Relaxed crystal structures

PbV2O6 (C2/m), relaxed in r2SCAN:
{"group": "C2/m", "cell": {"a": 9.323, "b": 3.622, "c": 7.379, "beta": 109.28}, "sites": [["Pb", "2a", 0, 0, 0], ["V", "4i", 0.8181, 0, 0.3732], ["O", "4i", 0.9805, 0, 0.3238], ["O", "4i", 0.6871, 0, 0.1527], ["O", "4i", 0.3039, 0, 0.4377]]}

Bi2MoO6 (Fmm2), relaxed in r2SCAN:
{"group": "Fmm2", "cell": {"a": 5.555, "b": 16.145, "c": 5.649}, "sites": [["Mo", "4a", 0, 0, 0.035], ["Bi", "8c", 0, 0.3273, -0.0159], ["O", "8d", 0.2528, 0, 0.3405], ["O", "8c", 0, 0.1116, 0.1151], ["O", "8b", 0.25, 0.25, 0.2924]]}

TlMoO4 (I41/a), no spin, relaxed in r2SCAN:
{"group": "I4_1/a", "origin": 2, "cell": {"a": 5.354, "c": 11.729}, "sites": [["Tl", "4a", 0, 0.25, 0.125], ["Mo", "4b", 0, 0.25, 0.625], ["O", "16f", 0.1502, 0.0162, 0.7087]]}

TlMoO4 (P-3m1), no spin, relaxed in r2SCAN:
{"group": "P-3m1", "cell": {"a": 5.931, "c": 7.52}, "sites": [["Tl", "1a", 0, 0, 0], ["Tl", "1b", 0, 0, 0.5], ["Mo", "2d", "1/3", "2/3", 0.2577], ["O", "2d", "1/3", "2/3", 0.4861], ["O", "6i", 0.1686, 0.8314, 0.1836]]}

SnMoO4 (P2/c), no spin, relaxed in r2SCAN:
{"group": "P2/c", "cell": {"a": 5.013, "b": 7.465, "c": 5.002, "beta": 84.13}, "sites": [["Sn", "2f", 0.5, 0.721, 0.25], ["Mo", "2e", 0, 0.1452, 0.25], ["O", "4g", 0.2134, 0.9162, 0.4206], ["O", "4g", 0.2316, 0.2899, 0.3701]]}

Nb2MoO8 (Cm), no spin, relaxed in r2SCAN:
{"group": "Cm", "cell": {"a": 20.452, "b": 3.775, "c": 3.998, "beta": 90.45}, "sites": [["Mo", "2a", 0, 0, 0.06], ["Nb", "2a", 0.1837, 0, 0.0399], ["Nb", "2a", 0.8168, 0, 0.9049], ["O", "2a", 0.0001, 0, 0.4861], ["O", "2a", 0.5001, 0, 0.9968], ["O", "2a", 0.0915, 0, 0.9825], ["O", "2a", 0.9089, 0, 0.9726], ["O", "2a", 0.1848, 0, 0.4844], ["O", "2a", 0.8162, 0, 0.461], ["O", "2a", 0.2907, 0, 0.9698], ["O", "2a", 0.71, 0, -0.0245]]}

V2MoO8 (C2), no spin, relaxed in r2SCAN:
{"group": "C2", "cell": {"a": 19.036, "b": 3.765, "c": 3.843, "beta": 90.12}, "sites": [["Mo", "2a", 0, 0.045, 0], ["V", "4c", 0.1901, -0.0417, 0.0892], ["O", "2a", 0, 0.5013, 0], ["O", "2b", 0, 1.0026, 0.5], ["O", "4c", 0.0986, 0.9786, 0.0029], ["O", "4c", 0.1894, -0.0321, 0.5024], ["O", "4c", 0.2916, -0.0278, 0.9916]]}

V2WO8 (C2), relaxed in r2SCANh:
{"group": "C2", "cell": {"a": 19.033, "b": 3.734, "c": 3.844, "beta": 90.13}, "sites": [["W", "2a", 0, 0.03, 0], ["V", "4c", 0.1901, 0.9756, 0.091], ["O", "2a", 0, 0.502, 0], ["O", "2b", 0, 0.0013, 0.5], ["O", "4c", 0.099, 0.9847, 0.0027], ["O", "4c", 0.1896, 0.9782, 0.5002], ["O", "4c", 0.2913, 0.98, 0.992]]}

V2WO8 (C2), relaxed in r2SCAN:
{"group": "C2", "cell": {"a": 19.125, "b": 3.742, "c": 3.852, "beta": 90.18}, "sites": [["W", "2a", 0, 0.025, 0], ["V", "4c", 0.1901, 0.9735, 0.0903], ["O", "2a", 0, 0.4994, 0], ["O", "2b", 0, -0.0022, 0.5], ["O", "4c", 0.0989, 0.9834, 0.0033], ["O", "4c", 0.1895, 0.9771, 0.5021], ["O", "4c", 0.2914, 0.9791, 0.9925]]}
